Relaxed structures: P42/mnm IrO2(101) on P63mc CdSe(10-10)

4 cells of IrO2(101) on 3 of CdSe(10-10), with [010] along [1-210]; the film is strained by −3.2% and −3.4% in the plane and +2.7% along its normal. The learned potential PET-MAD placed the film on the substrate, for up to three pairs of terminations. DFT then relaxed up to 6 Å on each side of the interface, with the rest of the substrate held and the rest of the film rigid, and the same atoms of each slab alone.

The strained slab of P42/mnm IrO2(101) alone (40 Ir and 80 O atoms), relaxed in r2SCAN+rVV10:
120
Lattice="4.3285 0 0 0 21.146 0 0 0 25.6" pbc="T T F"
O 0.362 0.265 6.669
O 4.153 2.908 6.67
O 0.362 5.551 6.669
O 4.153 8.194 6.67
O 0.362 10.838 6.669
O 4.152 13.481 6.67
O 0.362 16.124 6.669
O 4.152 18.767 6.67
Ir 1.088 1.773 7.491
Ir 3.427 4.417 7.491
Ir 1.088 7.059 7.491
Ir 3.427 9.703 7.491
Ir 1.088 12.346 7.491
Ir 3.427 14.989 7.491
Ir 1.088 17.633 7.491
Ir 3.427 20.276 7.491
O 2.514 0.718 8.315
O 2.002 3.361 8.315
O 2.514 6.004 8.315
O 2.002 8.647 8.315
O 2.514 11.291 8.315
O 2.002 13.934 8.315
O 2.514 16.577 8.315
O 2.002 19.22 8.315
O 0.392 1.963 9.322
O 4.123 4.606 9.322
O 0.392 7.249 9.322
O 4.123 9.892 9.322
O 0.392 12.536 9.322
O 4.123 15.179 9.322
O 0.392 17.822 9.322
O 4.123 20.466 9.322
Ir 3.319 0.908 10.129
Ir 1.196 3.551 10.129
Ir 3.319 6.194 10.129
Ir 1.196 8.838 10.129
Ir 3.319 11.481 10.129
Ir 1.196 14.124 10.129
Ir 3.319 16.767 10.129
Ir 1.196 19.411 10.129
O 2.537 2.483 10.996
O 1.978 5.126 10.996
O 2.537 7.769 10.996
O 1.978 10.412 10.996
O 2.537 13.056 10.996
O 1.978 15.699 10.996
O 2.537 18.342 10.996
O 1.978 20.985 10.996
O 4.137 1.062 11.954
O 0.379 3.705 11.954
O 4.137 6.348 11.954
O 0.379 8.992 11.954
O 4.137 11.635 11.954
O 0.379 14.278 11.954
O 4.137 16.921 11.954
O 0.379 19.565 11.954
Ir 1.176 -0.001 12.8
Ir 3.34 2.643 12.8
Ir 1.176 5.286 12.8
Ir 3.34 7.929 12.8
Ir 1.176 10.572 12.8
Ir 3.34 13.216 12.8
Ir 1.176 15.859 12.8
Ir 3.34 18.502 12.8
O 1.966 1.595 13.631
O 2.551 4.24 13.63
O 1.966 6.882 13.631
O 2.551 9.527 13.63
O 1.966 12.168 13.631
O 2.551 14.813 13.63
O 1.966 17.455 13.631
O 2.551 20.1 13.63
O 0.389 0.166 14.62
O 4.127 2.809 14.619
O 0.389 5.453 14.62
O 4.127 8.095 14.619
O 0.389 10.739 14.62
O 4.127 13.382 14.619
O 0.389 16.026 14.62
O 4.127 18.669 14.619
Ir 1.156 1.762 15.468
Ir 3.358 4.406 15.467
Ir 1.156 7.049 15.468
Ir 3.358 9.692 15.467
Ir 1.156 12.335 15.468
Ir 3.358 14.979 15.467
Ir 1.156 17.622 15.468
Ir 3.358 20.265 15.467
O 2.587 0.743 16.246
O 1.93 3.385 16.247
O 2.587 6.03 16.246
O 1.93 8.672 16.247
O 2.587 11.316 16.246
O 1.93 13.958 16.247
O 2.587 16.603 16.246
O 1.93 19.245 16.247
O 0.357 1.967 17.288
O 4.155 4.61 17.289
O 0.357 7.254 17.288
O 4.155 9.896 17.289
O 0.357 12.54 17.288
O 4.155 15.183 17.289
O 0.357 17.827 17.288
O 4.155 20.469 17.289
Ir 3.228 0.918 18.107
Ir 1.285 3.562 18.109
Ir 3.228 6.204 18.107
Ir 1.285 8.849 18.109
Ir 3.228 11.491 18.107
Ir 1.285 14.136 18.109
Ir 3.228 16.777 18.107
Ir 1.285 19.422 18.109
O 2.553 2.45 18.964
O 1.962 5.093 18.969
O 2.553 7.737 18.964
O 1.962 10.38 18.969
O 2.553 13.023 18.964
O 1.962 15.666 18.969
O 2.553 18.31 18.964
O 1.962 20.953 18.969
